Relaxed point defects in Ga4Sb3As (P-43m)

Each is one defect in a periodic cell, named by the atoms that it adds and removes. Nearby atoms may have rearranged, and its site needn't be the most stable one. Unless it was free, the lattice is the bulk crystal's, which may come from another functional.

One interstitial Mn atom (As6Ga24MnSb18, charge +3, atomic moments summing to 3.9 μB), relaxed in r2SCAN+rVV10:
49
Lattice="-5.9928 -5.9928 5.9928 -5.9928 5.9928 5.9928 -5.9928 0 -11.9857" pbc="T T T"
Sb -8.99 -0.01 -8.983
Ga -7.465 1.431 -7.421
Sb -9.018 -3.014 -5.995
As -5.965 0.017 -6.025
Sb -8.995 2.994 -5.987
Ga -10.629 -4.632 -4.6
Ga -7.387 -1.367 -4.592
Ga -10.575 1.454 -4.576
Ga -4.558 1.436 -4.542
Sb -12.012 -3.007 -2.996
Mn -8.982 -3.008 -2.997
Sb -14.984 -0.001 -2.981
Sb -8.99 0.043 -2.995
Sb -2.991 -0.001 -3.008
Sb -11.995 2.991 -3.002
Sb -5.982 2.991 -2.988
Ga -10.587 -1.372 -1.395
Ga -4.541 -1.394 -1.421
Ga -13.417 1.437 -1.446
Ga -7.4 1.452 -1.414
Ga -10.551 4.522 -1.435
Sb -8.958 -3.014 0.008
As -12.011 0.015 0.034
As -5.972 0.018 0.01
Sb -8.981 2.99 -0.001
Ga -13.417 -1.47 1.44
Ga -1.473 -1.453 1.445
Ga -7.388 -1.397 1.45
Ga -10.512 1.431 1.431
Ga -4.546 1.457 1.458
Ga -7.442 4.541 1.452
Sb -5.991 -3.016 2.999
Sb -14.981 -0.033 2.998
Sb -8.986 -0.009 2.993
Sb -11.956 2.988 2.998
Sb -5.993 2.988 2.998
Ga -7.45 -4.538 4.546
Ga -7.438 1.457 4.54
Ga -4.543 4.541 4.541
Ga -10.508 -1.454 4.552
Ga -4.594 -1.397 4.551
Ga -13.339 1.363 4.605
Sb -8.972 -3.01 6.015
As -11.935 -0.052 6.033
As -6.012 0.018 5.987
Sb -9.005 2.982 5.974
As -6.04 5.942 5.955
Ga -7.441 -1.395 7.421
Ga -10.526 1.454 7.445

One interstitial Mn atom (As6Ga24MnSb18, charge +1, atomic moments summing to 3.9 μB), relaxed in r2SCAN+rVV10:
49
Lattice="-5.9928 -5.9928 5.9928 -5.9928 5.9928 5.9928 -5.9928 0 -11.9857" pbc="T T T"
Ga -7.454 1.423 -7.413
Sb -8.993 -3.027 -6.021
As -6.002 -0.015 -5.984
Sb -8.994 3.001 -5.993
Ga -10.605 -4.602 -4.619
Ga -10.588 1.467 -4.589
Ga -7.46 -1.402 -4.53
Ga -4.576 1.422 -4.526
Sb -12.002 -3.019 -2.998
Mn -8.978 -2.97 -3.01
Sb -14.973 -0.005 -2.997
Sb -3.001 -0.005 -2.992
Sb -8.987 0.12 -2.994
Sb -11.989 3.009 -3.002
Ga -10.515 -1.398 -1.458
Ga -13.396 1.419 -1.463
Ga -4.546 -1.433 -1.428
Ga -7.389 1.468 -1.395
Ga -10.542 4.545 -1.441
Sb -8.985 -3.021 0.025
As -11.978 -0.016 -0.001
As -5.983 -0.005 0.015
Sb -8.987 3.003 0.004
Ga -13.426 -1.456 1.445
Ga -7.424 -1.435 1.447
Ga -10.521 1.422 1.425
Ga -1.467 -1.452 1.451
Ga -4.548 1.449 1.452
Ga -7.449 4.541 1.462
Sb -11.979 -2.987 3.008
Sb -5.991 -2.996 3
Sb -14.978 0.015 2.997
Sb -8.98 -0.002 2.997
Sb -3.002 -0.001 2.998
Sb -11.96 2.973 3.004
Sb -5.992 2.996 2.999
Ga -7.446 -4.538 4.541
Ga -10.517 -1.448 4.546
Ga -7.435 1.449 4.546
Ga -4.559 -1.431 4.551
Ga -13.36 1.394 4.622
Sb -8.985 -3.002 6.001
As -11.949 -0.038 6.031
As -6.003 -0.005 5.984
Sb -8.994 2.99 5.989
As -6.029 5.955 5.96
Ga -7.438 -1.437 7.427
Ga -10.53 1.455 7.45
Ga -10.529 -1.449 10.529

One interstitial Mn atom (As6Ga24MnSb18, charge -1, atomic moments summing to 4 μB), relaxed in r2SCAN+rVV10:
49
Lattice="-5.9928 -5.9928 5.9928 -5.9928 5.9928 5.9928 -5.9928 0 -11.9857" pbc="T T T"
Sb -8.972 -0.021 -8.991
Ga -7.417 1.488 -7.482
As -5.921 0.119 -6.072
Sb -8.96 3.001 -5.979
Sb -9.052 -2.969 -5.93
Ga -10.689 -4.691 -4.692
Ga -7.349 -1.332 -4.664
Ga -13.374 -1.413 -4.543
Ga -10.542 1.449 -4.549
Sb -11.91 -2.984 -3.02
Mn -8.976 -2.954 -2.975
Sb -6.063 -2.983 -2.965
Sb -14.945 -0.005 -2.965
Sb -8.99 -0.012 -2.99
Sb -3.026 -0.003 -3.033
Sb -11.988 3.008 -2.991
Ga -10.528 4.595 -1.474
Ga -4.597 -1.407 -1.45
Ga -13.471 1.523 -1.401
Ga -7.429 1.452 -1.442
Ga -10.646 -1.319 -1.314
Sb -8.932 -2.971 -0.065
As -5.978 0.038 0.008
Sb -9.011 3 -0.01
As -12.071 0.142 0.093
Ga -10.505 -4.476 1.398
Ga -7.409 -1.42 1.428
Ga -4.513 1.437 1.441
Ga -13.446 -1.389 1.481
Ga -10.559 1.492 1.497
Ga -7.453 4.478 1.492
Sb -11.981 -2.983 2.987
Sb -5.992 -3.016 2.996
Sb -9.003 -0.023 2.998
Sb -14.988 0.093 3.001
Sb -5.991 2.932 3
Ga -7.433 -4.615 4.512
Ga -4.523 4.478 4.504
Ga -10.466 -1.541 4.571
Ga -4.577 -1.417 4.562
Ga -7.471 1.437 4.554
Ga -13.278 1.292 4.71
As -6.09 5.804 5.874
Sb -8.896 -3.041 6.015
As -6.002 0.038 5.986
Sb -9.076 2.961 5.972
As -11.873 -0.195 6.11
Ga -7.5 4.462 7.413
Ga -10.538 1.382 7.475

One interstitial Mn atom (As6Ga24MnSb18, charge -3, atomic moments summing to 4 μB), loosely relaxed in r2SCAN+rVV10:
49
Lattice="-5.9928 -5.9928 5.9928 -5.9928 5.9928 5.9928 -5.9928 0 -11.9857" pbc="T T T"
Ga -7.47 1.515 -7.518
Ga -10.567 -1.474 -7.371
As -5.865 0.194 -6.198
Sb -8.994 3.002 -5.973
Sb -8.985 -2.947 -5.86
Ga -7.207 -1.246 -4.751
Ga -10.673 -4.663 -4.674
Ga -13.427 -1.405 -4.548
Ga -10.574 1.44 -4.536
Sb -8.907 0.004 -3.087
Sb -11.958 -2.96 -3.036
Sb -6.14 -2.949 -2.971
Sb -3.055 -0.023 -3.03
Sb -11.993 2.99 -2.975
Mn -9.02 -2.921 -2.927
Sb -14.957 0.023 -2.937
Ga -10.485 4.612 -1.551
Ga -10.526 -1.363 -1.402
Ga -4.611 -1.438 -1.434
Ga -7.446 1.466 -1.444
Ga -13.439 1.5 -1.349
Sb -8.891 -3.025 -0.021
As -6.01 0.026 0.007
As -11.976 0.06 0.035
Sb -9.039 3.014 -0.022
Ga -10.535 -4.486 1.404
Ga -13.404 -1.405 1.428
Ga -4.54 1.404 1.446
Ga -7.418 -1.406 1.456
Ga -10.599 1.512 1.502
Ga -7.475 4.45 1.507
Sb -11.99 -2.978 2.991
Sb -6.006 -2.999 3.016
Sb -3.016 -0.056 3.007
Sb -9.024 0.001 3.008
Sb -14.914 0.111 2.96
Sb -6.003 2.905 3.025
Ga -7.456 -4.611 4.5
Ga -4.548 4.503 4.518
Ga -10.499 -1.527 4.569
Ga -7.479 1.418 4.587
Ga -13.225 1.259 4.721
As -6.105 5.843 5.899
Sb -8.941 -3.053 6.014
As -6.009 0.011 5.995
Sb -9.077 2.953 5.997
As -11.867 -0.221 6.168
Ga -7.489 4.459 7.43
Ga -10.563 1.4 7.506

One interstitial Mn atom (As6Ga24MnSb18, charge -2, atomic moments summing to 3.6 μB), relaxed in r2SCAN+rVV10:
49
Lattice="-5.9928 -5.9928 5.9928 -5.9928 5.9928 5.9928 -5.9928 0 -11.9857" pbc="T T T"
Sb -8.975 -0.018 -8.993
Ga -7.417 1.51 -7.506
Ga -10.56 -1.423 -7.415
As -5.942 0.121 -6.09
Sb -8.964 3.002 -5.981
Sb -9.032 -2.973 -5.922
Ga -10.682 -4.69 -4.674
Ga -7.333 -1.323 -4.663
Ga -13.378 -1.413 -4.546
Ga -10.538 1.445 -4.543
Sb -11.895 -2.955 -3.021
Mn -8.976 -3.01 -2.987
Sb -6.064 -2.946 -2.967
Sb -14.946 -0.006 -2.959
Sb -8.988 -0.032 -2.994
Sb -3.028 -0.004 -3.036
Sb -11.99 2.998 -2.992
Ga -10.538 4.585 -1.466
Ga -4.587 -1.406 -1.436
Ga -7.439 1.446 -1.445
Ga -13.455 1.504 -1.389
Ga -10.647 -1.317 -1.319
Sb -8.949 -2.972 -0.06
As -5.987 0.033 0.01
Sb -9.01 3.003 -0.007
As -12.044 0.131 0.107
Ga -10.522 -4.492 1.394
Ga -7.412 -1.427 1.429
Ga -4.523 1.428 1.438
Ga -13.432 -1.405 1.473
Ga -10.559 1.508 1.517
Ga -7.447 4.483 1.488
Sb -11.98 -2.993 2.995
Sb -5.99 -3.008 3
Sb -8.998 -0.018 3
Sb -14.989 0.053 2.995
Sb -5.992 2.922 2.996
Ga -7.443 -4.601 4.505
Ga -4.53 4.477 4.504
Ga -10.483 -1.521 4.574
Ga -7.461 1.432 4.559
Ga -13.299 1.31 4.67
As -6.083 5.825 5.872
Sb -8.913 -3.036 6.015
As -5.996 0.033 5.987
Sb -9.061 2.96 5.977
As -11.893 -0.161 6.103
Ga -7.487 4.473 7.415
Ga -10.536 1.39 7.483

One interstitial Mn atom (As6Ga24MnSb18, atomic moments summing to 4.5 μB), relaxed in r2SCAN+rVV10:
49
Lattice="-5.9928 -5.9928 5.9928 -5.9928 5.9928 5.9928 -5.9928 0 -11.9857" pbc="T T T"
Ga -7.436 1.453 -7.448
Sb -9.007 -3.005 -5.987
As -5.976 0.045 -6.021
Sb -8.974 3.002 -5.989
Ga -10.64 -4.635 -4.654
Ga -13.399 -1.43 -4.557
Ga -7.419 -1.377 -4.572
Ga -10.569 1.467 -4.578
Ga -4.556 1.458 -4.554
Sb -11.963 -3.009 -3.01
Mn -8.982 -2.971 -2.989
Sb -6.007 -3.006 -2.977
Sb -14.954 -0.01 -2.985
Sb -3.018 -0.009 -3.007
Sb -8.987 0.083 -2.995
Sb -11.99 3.01 -2.999
Ga -10.535 4.573 -1.457
Ga -10.561 -1.372 -1.413
Ga -4.573 -1.426 -1.431
Ga -13.42 1.46 -1.435
Ga -7.408 1.467 -1.411
Sb -8.97 -3.009 -0.006
As -5.984 0.01 0.015
As -12.005 0.051 0.038
Sb -9.003 3.002 0
Ga -7.424 -1.432 1.44
Ga -4.537 1.443 1.448
Ga -13.434 -1.42 1.461
Ga -10.54 1.453 1.462
Ga -7.453 4.512 1.477
Sb -11.98 -2.984 3.002
Sb -5.994 -3.002 2.999
Sb -8.989 -0.013 3.001
Sb -2.993 -0.01 2.993
Sb -14.982 0.06 2.999
Sb -5.993 2.97 2.998
Ga -7.446 -4.574 4.526
Ga -7.448 1.444 4.549
Ga -4.529 4.512 4.517
Ga -10.498 -1.484 4.564
Ga -4.56 -1.429 4.554
Ga -13.325 1.355 4.658
As -6.052 5.89 5.913
Sb -8.948 -3.017 6.007
As -5.999 0.01 5.981
Sb -9.03 2.977 5.983
As -11.919 -0.104 6.075
Ga -7.475 4.511 7.424
Ga -10.529 1.42 7.468

One interstitial Mn atom (As6Ga24MnSb18, charge +2, atomic moments summing to 4.5 μB), relaxed in r2SCAN+rVV10:
49
Lattice="-5.9928 -5.9928 5.9928 -5.9928 5.9928 5.9928 -5.9928 0 -11.9857" pbc="T T T"
Ga -7.466 1.433 -7.423
Sb -9 -3.001 -6.015
As -5.967 0.023 -6.02
Sb -8.999 2.997 -5.983
Ga -10.614 -4.607 -4.602
Ga -7.382 -1.396 -4.6
Ga -10.573 1.439 -4.574
Ga -4.556 1.431 -4.526
Sb -12.021 -2.995 -2.996
Mn -8.979 -2.998 -2.997
Sb -14.983 -0.008 -2.99
Sb -8.988 0.027 -2.994
Sb -2.993 -0.007 -3
Sb -11.985 2.996 -3.001
Sb -5.99 2.995 -2.987
Ga -13.418 1.431 -1.464
Ga -10.593 -1.397 -1.391
Ga -4.535 -1.413 -1.412
Ga -7.402 1.44 -1.414
Ga -10.549 4.525 -1.435
Sb -8.977 -2.999 0.027
As -12.011 0.021 0.03
As -5.973 0.011 0.017
Sb -8.98 2.995 -0.006
Ga -13.417 -1.469 1.439
Ga -10.511 1.43 1.434
Ga -1.462 -1.457 1.451
Ga -7.403 -1.416 1.452
Ga -4.542 1.454 1.46
Ga -7.44 4.536 1.453
Sb -5.992 -3.001 2.998
Sb -14.98 -0.019 2.997
Sb -8.985 -0.007 2.997
Sb -2.998 -0.009 2.999
Sb -11.947 2.997 3.001
Sb -5.993 2.996 2.997
Ga -7.449 -4.535 4.543
Ga -10.519 -1.457 4.546
Ga -4.58 -1.417 4.546
Ga -7.441 1.454 4.538
Ga -4.545 4.537 4.542
Ga -13.355 1.385 4.61
Sb -8.986 -3.003 6.003
As -11.943 -0.036 6.029
As -6.01 0.011 5.981
Sb -8.991 2.99 5.988
As -6.032 5.957 5.961
Ga -7.447 -1.415 7.41
Ga -10.526 1.458 7.449
